Relaxed structures from a DFT study of interstitial H near the interface of amorphous Al2O3 on amorphous In3GaZn2O8

They can include metastable forms and reference structures, such as a clean host or a free molecule. Learned potentials proposed many of the starting structures, and made any amorphous part.

A periodic cell (Al104Ga20HIn60O316Zn40, net moment 1 μB), relaxed in HSE06:
541
Lattice="11 11 0 -11 11 0 0 0 26.1985" pbc="T T T"
O -3.488 9.542 0.247
O 7.594 9.47 0.233
O 0.338 21.064 0.162
In -2.794 3.539 0.268
In -2.702 14.498 0.427
In 2.58 3.752 0.642
O 5.573 7.132 0.607
O -5.439 7.292 0.594
In 2.618 14.829 0.643
O -0.114 10.508 0.829
Zn 3.526 11.339 0.817
Zn -7.405 11.395 0.767
Zn -4.162 11.241 0.854
Ga -5.226 5.423 1.014
O 5.991 14.159 1.017
O -1.691 16.142 1.046
In -1.563 20.027 1.033
O -1.696 5.077 1.085
In 3.504 7.41 1.082
In -7.499 7.538 1.114
O 1.337 7.676 1.08
Zn 7.459 11.327 1.1
Ga -5.224 16.259 1.08
O 1.343 18.759 1.143
In -1.702 9.161 1.177
O -4.987 14.203 1.173
O 3.893 5.195 1.437
O 3.915 16.289 1.393
In 0.155 17.047 1.422
In 0.11 5.988 1.464
O -1.964 2.182 1.627
Zn -0.056 2.446 1.552
O -7.739 9.727 1.74
O 3.228 9.656 1.746
O -1.749 13.276 1.779
Zn 0.105 13.602 1.764
Zn 1.272 9.566 1.898
Zn -9.675 9.765 1.933
O -7.713 13.077 1.93
O 3.308 13.055 1.88
O 1.004 3.941 2.275
O 1.139 15.151 2.29
O -1.576 7.493 2.406
O 5.97 11.141 2.382
O -1.47 18.47 2.394
O 0.82 0.826 2.525
O 8.867 10.509 2.477
O -5.227 11.164 2.48
O -4.489 5.696 2.748
Zn -2.551 5.721 2.708
O -2.25 10.524 2.733
O 0.908 12.017 2.697
In 5.415 13.122 2.686
Zn -2.471 16.708 2.746
In -5.672 13.175 2.821
O -4.408 16.675 2.76
O 3.869 7.26 3.148
O -7.032 7.32 3.159
Zn 4.077 5.202 3.444
Ga -0.646 11.177 3.367
Zn 4.178 16.17 3.405
Zn -2.154 2.729 3.479
Ga 10.302 11.102 3.479
Ga -8.709 12.567 3.456
Ga 2.435 12.628 3.534
O 0.532 6.511 3.6
In 4.203 9.422 3.596
In -6.717 9.528 3.569
O 0.221 9.482 3.613
Zn -2.122 13.706 3.621
O 0.241 20.478 3.635
O 0.634 17.57 3.663
O -1.595 4.488 4.017
O -3.867 13.007 3.973
O 7.165 12.962 3.958
Ga -0.844 7.755 4.119
O 4.741 14.46 4.082
O -1.493 15.496 4.066
Ga -0.763 18.765 4.122
O 6.092 8.929 4.194
O -4.874 8.977 4.237
In 7.192 10.707 4.193
O -6.28 14.568 4.23
In 0.607 4.425 4.318
Zn 2.261 7.115 4.309
In -3.732 10.731 4.251
O -7.547 11.38 4.307
O 3.586 11.375 4.279
In 0.717 15.516 4.347
Zn 2.398 18.139 4.326
O -0.99 1.506 4.566
In 6.461 6.901 4.578
In -4.597 6.951 4.593
O -1.01 12.423 4.653
O 2.609 5.283 4.841
O 1.741 2.596 4.882
O 1.81 13.655 4.944
O 2.761 16.305 4.861
O -2.488 7.144 5.018
O -2.436 18.186 4.973
O 2.882 8.722 5.222
O -8.029 8.749 5.255
Zn 1.113 9.537 5.372
Zn 1.209 20.523 5.384
O 8.803 10.204 5.537
In 6.263 13.921 5.578
O -4.2 5.021 5.668
In -4.686 13.901 5.662
O -4.09 16.016 5.696
O -2.271 10.157 5.775
O -0.185 8.107 5.881
O -0.161 19.156 5.917
In -2.087 5 6.045
O -4.695 11.531 6.022
O 6.332 11.52 6.013
Zn -6.71 11.524 6.059
Zn 4.321 11.547 6.062
In -1.991 15.941 6.103
In 3.118 3.893 6.2
O 5.138 6.924 6.218
O 0.056 4.87 6.279
O -5.816 6.993 6.317
In 3.051 14.966 6.34
O 0.189 15.899 6.327
In 9.118 12.091 6.441
Zn 1.153 1.607 6.525
Zn 1.159 12.628 6.544
In -1.803 12.024 6.554
O -6.497 13.406 6.619
O 4.484 13.45 6.604
O -2.93 2.974 6.733
O -2.879 13.947 6.78
In -2.121 19.424 6.802
In -2.147 8.395 6.907
O -9.83 10.68 6.882
O 1.106 10.685 6.881
Zn 0.347 6.584 7.048
In 3.871 8.245 7.09
Zn 0.381 17.63 7.089
In -7.1 8.303 7.158
Zn -5.159 5.495 7.331
Zn -5.137 16.492 7.299
O -0.427 2.046 7.47
O -0.406 13.138 7.484
O -1.691 6.411 7.649
O -6.689 10.332 7.641
O 4.311 10.273 7.577
O -1.644 17.423 7.634
O 2.111 2.848 7.74
O 1.775 7.757 7.847
O 2.119 13.816 7.826
O 7.178 8.732 7.924
O 1.788 18.799 7.889
In -4.55 10.78 8.023
In 6.435 10.751 7.998
O 4.171 4.725 8.058
O -3.846 8.766 8.067
O 4.141 15.744 8.111
Ga 0.92 9.463 8.218
Ga 0.924 20.498 8.235
O 8.356 11.556 8.362
O -2.632 11.591 8.473
In 4.012 13.511 8.714
In -7.009 13.554 8.698
O -0.819 9.1 8.778
In 7.766 13.772 8.834
O -0.827 20.173 8.815
O -4.21 4.808 8.927
O -5.048 12.738 8.933
O 5.951 12.703 8.933
In -3.223 13.794 8.88
O -4.174 15.849 8.91
In 0.347 3.018 9.088
O 4.391 7.988 9.175
In 0.351 14.008 9.159
Zn -2.406 5.593 9.261
O -6.649 8.073 9.27
Zn -2.357 16.607 9.254
O -1.586 3.838 9.697
Zn 2.231 7.498 9.802
In 6.558 8.114 9.818
O 1.831 9.617 9.826
In 3.971 10.049 9.833
O -1.578 14.855 9.765
Zn 2.266 18.537 9.841
O -9.188 9.679 9.85
In -7.057 10.138 9.881
In 4.788 5.23 10.02
In -4.469 8.191 9.963
O 3.311 12 9.953
O -7.742 12.102 10.004
O 6.086 10.133 10.147
In 4.79 16.211 10.071
O -4.95 10.234 10.239
In 9.26 11.079 10.154
O -0.149 1.328 10.329
Ga -0.879 8.05 10.34
In -1.758 11.124 10.277
O -0.095 12.274 10.324
O 1.785 3.765 10.374
O -2.526 7.192 10.427
O 1.753 14.802 10.443
O -2.507 18.21 10.409
Ga -0.863 19.082 10.363
O 0.494 6.908 10.637
Zn 1.568 11.433 10.651
Zn -9.504 11.457 10.677
O -6.404 14.286 10.702
O 4.566 14.254 10.718
O 0.508 17.941 10.659
Zn 5.94 12.644 10.933
Zn -5.065 12.661 10.931
O -3.045 12.72 10.947
O 7.956 12.662 10.867
O 3.182 6.324 11.03
O 5.993 6.511 11.117
O 3.176 17.326 11.07
O -5.025 6.505 11.158
O -1.19 9.511 11.526
Ga -8.041 13.797 11.543
O -1.172 20.537 11.538
Ga 2.941 13.864 11.6
In 1.393 5.323 11.836
In -1.79 2.948 11.855
In 1.37 16.365 11.895
O -7.301 9.541 12.027
O 3.726 9.507 11.997
In -1.819 14.016 11.953
Zn -3.156 6.381 12.161
Zn -3.169 17.456 12.166
In -6.55 7.485 12.305
In 4.475 7.462 12.279
O -8.921 12.344 12.315
O 2.099 12.373 12.292
O -0.172 3.987 12.412
O -0.19 15.026 12.521
O -3.076 4.514 12.595
O 6.212 8.521 12.743
O -4.79 8.559 12.695
O -5.685 12.234 12.693
O 5.355 12.197 12.694
O -3.049 15.605 12.697
O 2.876 4.122 12.827
Zn -5.498 10.345 12.765
Zn 5.514 10.312 12.799
O 2.885 15.177 12.872
O -0.984 1.411 13.317
Ga -1.107 8.958 13.308
O -0.971 12.42 13.321
Ga -1.082 19.99 13.322
O -2.342 7.582 13.511
O -2.305 18.603 13.523
Ga 0.833 1.453 13.615
In 2.445 9.399 13.623
Ga 0.856 12.452 13.608
O 0.594 8.366 13.735
In -8.541 9.466 13.681
O 0.618 19.402 13.765
O 0.86 5.667 13.995
O 3.39 7.478 13.985
O 0.877 16.692 14.049
O 3.402 18.547 14.029
Al -0.07 4.215 14.135
Ga -5.116 13.012 14.223
Ga 5.904 13.017 14.215
O 5.674 14.858 14.247
Al -3.485 4.199 14.284
O -5.37 14.862 14.271
Al -3.577 15.205 14.317
Al -0.011 15.218 14.252
Zn 3.796 4.463 14.378
Zn 3.851 15.452 14.412
O 1.36 10.932 14.515
O -3.304 13.423 14.454
O 7.703 13.402 14.48
In -3.903 8.523 14.59
In 7.123 8.515 14.607
O -9.652 10.975 14.588
O -4.681 10.468 14.675
O 6.372 10.462 14.683
O 0.911 2.895 14.753
O -1.599 9.935 14.819
O 9.423 9.947 14.849
O 0.979 13.866 14.77
Al 0.716 7.075 14.948
O -1.587 4.5 14.985
Al 0.749 18.112 14.982
In -1.844 12.093 15.223
In 9.139 12.085 15.225
O -1.47 15.435 15.257
O -3.745 5.686 15.357
O -3.708 16.656 15.406
O 3.069 9.349 15.679
O -7.939 9.395 15.747
Al 3.627 7.605 15.83
O 4.037 5.753 15.911
Al -2.05 5.942 15.938
O -0.826 7.24 15.859
Al -7.363 7.643 15.873
O 5.624 7.657 15.936
O -5.766 12.571 15.947
O 5.262 12.56 15.944
O 4.05 16.777 15.92
O -0.794 18.267 15.885
O -5.385 7.683 15.957
Al -2.03 16.987 16.017
O 1.903 6.858 16.203
Al 1.837 10.503 16.215
O 1.928 17.899 16.241
O 2.99 3.523 16.285
Al -1.251 8.954 16.295
Al -9.18 10.539 16.288
Al -4.864 11.062 16.3
Al 6.16 11.055 16.302
O 3.04 14.53 16.299
Al -1.235 19.971 16.324
Al 5.749 5.845 16.414
Al -5.236 5.853 16.41
Al 1.192 2.644 16.512
O 8.081 8.448 16.623
O -2.943 8.494 16.617
Al 1.267 13.637 16.551
O -0.638 2.071 16.706
Al 2.356 5.181 16.704
O -0.584 13.055 16.704
Al 2.389 16.203 16.706
O -3.183 11.421 16.768
O 7.833 11.395 16.817
O 2.097 12.11 16.831
O 0.299 9.7 16.874
O -8.966 12.157 16.905
Al -6.476 13.874 16.966
Al 4.554 13.856 16.969
O 0.684 15.351 17.002
O 0.287 20.731 16.955
O 0.623 4.306 17.075
O -5.28 15.182 17.244
O 5.733 15.18 17.244
Al -1.209 14.646 17.263
O 5.51 9.828 17.387
O -5.51 9.854 17.408
Al -1.242 3.566 17.458
O -2.132 5.139 17.514
Al -4.474 8.283 17.496
Al 6.538 8.259 17.491
O -2.103 16.223 17.614
O 3.853 7.734 17.84
O -2.949 13.92 17.757
O -7.147 7.766 17.883
O 8.021 13.877 17.881
O -4.384 6.413 17.977
O -4.395 17.41 17.969
Al -3.743 4.459 18.134
Al -3.733 15.467 18.111
O 2.604 10.221 18.174
O -8.415 10.283 18.238
Al 4.096 9.384 18.323
Al -3.096 12.271 18.31
Al -6.923 9.42 18.358
Al 7.903 12.219 18.373
O 2.526 5.298 18.452
O 4.199 12.999 18.451
O -6.813 13.058 18.469
O 2.555 16.316 18.46
Al 0.833 9.598 18.606
Al 2.525 12.095 18.666
Al -8.465 12.158 18.731
O 1.449 13.591 18.684
Al 0.832 20.639 18.692
O 1.397 2.576 18.837
Al 2.694 6.962 18.918
Al 2.704 17.976 18.963
Al 1.083 4.374 19.094
O 1.29 7.968 19.083
O -4.539 11.653 19.15
O -0.776 14.529 19.098
Al 1.096 15.382 19.053
O -0.839 3.492 19.249
O 6.828 8.546 19.243
O -0.862 9.098 19.203
O 6.456 11.599 19.197
O 1.333 19.028 19.185
O -4.199 8.562 19.251
O -1.675 11.9 19.293
O -0.853 20.106 19.281
O 0.806 11.233 19.41
O 9.313 11.888 19.395
Al -0.124 12.873 19.407
O 0.059 16.783 19.441
O -0.002 5.736 19.476
Al -0.129 1.857 19.578
O -10.233 11.217 19.594
Al -3.808 6.835 19.7
Al -3.784 17.811 19.687
O -3.527 4.759 19.895
Al -0.355 7.445 19.875
O -3.504 15.757 19.862
Al -1.56 16.056 19.887
Al -0.338 18.455 19.912
Al -1.597 5.054 20.033
O -2.099 6.827 20.04
Al 5.032 12.53 19.963
Al -5.926 12.58 19.973
O -2.076 17.826 20.03
O 4.54 9.371 20.111
O -6.483 9.399 20.151
Al -1.543 10.37 20.189
Al -4.639 10.031 20.288
Al 6.367 9.993 20.289
Al 9.47 10.357 20.278
O -7.657 11.922 20.413
O 3.306 11.864 20.396
O 3.421 6.797 20.512
O 3.428 17.801 20.563
O 1.822 4.311 20.888
O -5.079 6.426 20.896
O 5.924 6.396 20.852
O 1.834 15.301 20.889
O -3.039 10.28 21.026
O -5.061 13.855 20.964
O 5.86 13.857 20.954
O 7.957 10.215 21.087
O 0.456 12.921 21.126
Al 4.818 7.767 21.249
O 0.418 1.916 21.317
Al -6.173 7.811 21.313
Al 0.993 11.187 21.289
Al -4.852 15.652 21.316
Al 6.087 15.673 21.336
O 2.064 9.739 21.367
O -5.442 11.405 21.388
O 5.525 11.373 21.41
Al 3.745 10.44 21.469
Al -7.22 10.531 21.491
Al -10.067 11.202 21.489
Al 2.946 5.491 21.594
O 0.165 7.426 21.567
O -8.929 9.854 21.569
O -0.564 10.41 21.607
O -1.158 15.65 21.581
Al 2.925 16.495 21.629
O 0.145 18.443 21.624
O -1.267 4.681 21.743
O 10.397 10.404 21.754
O 6.152 8.774 21.932
O -4.813 8.844 21.956
Al 1.36 3.124 22.104
Al 1.337 14.063 22.058
O 4.352 4.557 22.159
O 4.334 15.579 22.23
Al 1.709 8.149 22.291
Al -4.471 12.713 22.299
Al 6.399 12.718 22.264
Al 1.703 19.155 22.38
O 3.642 8.29 22.549
Al 0.105 16.748 22.478
Al 0.122 5.809 22.556
O -7.387 8.296 22.586
Al 7.542 9.492 22.635
Al -3.411 9.649 22.628
O 8.089 13.152 22.744
O -2.806 13.316 22.693
O -3.865 4.806 22.849
O 1.924 6.325 22.752
O -3.79 15.852 22.818
O 1.871 17.296 22.788
Al -2.306 3.9 22.94
O -8.258 13.442 23.025
Al -2.142 15.108 22.96
O 1.038 11.377 23.122
O 2.708 13.404 23.058
O 0.64 4.097 23.327
Al -0.395 10.139 23.341
O 3.876 10.874 23.292
O -7.05 10.966 23.305
O 0.602 15.02 23.308
O -1.945 9.079 23.429
O -2.028 19.836 23.439
Al -0.56 20.944 23.43
O -3.961 11.144 23.548
O -10.017 11.42 23.466
Al -6.859 14.422 23.508
Al 4.1 14.386 23.525
O 6.97 10.932 23.625
O -5.412 13.404 23.684
O 5.542 13.358 23.688
O -1.192 16.848 23.743
O 0.803 8.807 23.788
O 0.749 19.788 23.849
O -0.887 6.166 23.922
Al 2.508 11.804 23.861
Al -8.384 11.897 23.902
O 5.039 6.344 23.988
O -5.934 6.518 24.059
Al 4.149 7.776 24.145
Al -4.381 5.853 24.224
Al -6.851 7.952 24.21
Al 8.275 12.118 24.223
Al -4.417 16.723 24.24
Al 5.295 10.695 24.35
Al -5.591 10.88 24.322
Al -2.441 12.541 24.265
Al -1.674 7.596 24.402
Al -1.762 18.336 24.407
O 9.758 11.234 24.547
O -1.731 3.623 24.591
O -1.064 11.424 24.563
O -1.642 14.364 24.619
O -3.398 7.269 24.743
O 5.32 9.004 24.818
O -5.637 9.177 24.779
Al 0 3.967 24.943
O -3.453 18.098 24.86
Al 0.083 14.887 24.968
Al 0.464 0.641 25.329
O 2.84 7.719 25.285
O -6.98 14.421 25.296
O 3.991 14.38 25.298
O 2.823 19.066 25.348
Al 1.091 8.174 25.477
O 2.057 11.402 25.545
O -8.71 11.729 25.584
O 7.388 12.686 25.63
Al 5.572 13.393 25.599
Al -5.294 13.633 25.593
O -4.386 15.58 25.591
Al 1.026 19.408 25.608
O -4.3 4.864 25.671
H 1.802 9.946 25.696
O 4.937 11.709 25.737
O -3.525 12.799 25.666
O 0.286 2.362 25.798
O -0.722 8.064 25.807
Al 6.543 8.214 25.845
Al -4.463 8.287 25.757
Al 0.255 11.686 25.787
O -5.824 11.809 25.828
O -0.721 18.729 25.764
O 1.054 15.998 25.942
O 1.039 4.95 25.996
O 0.487 13.428 25.972
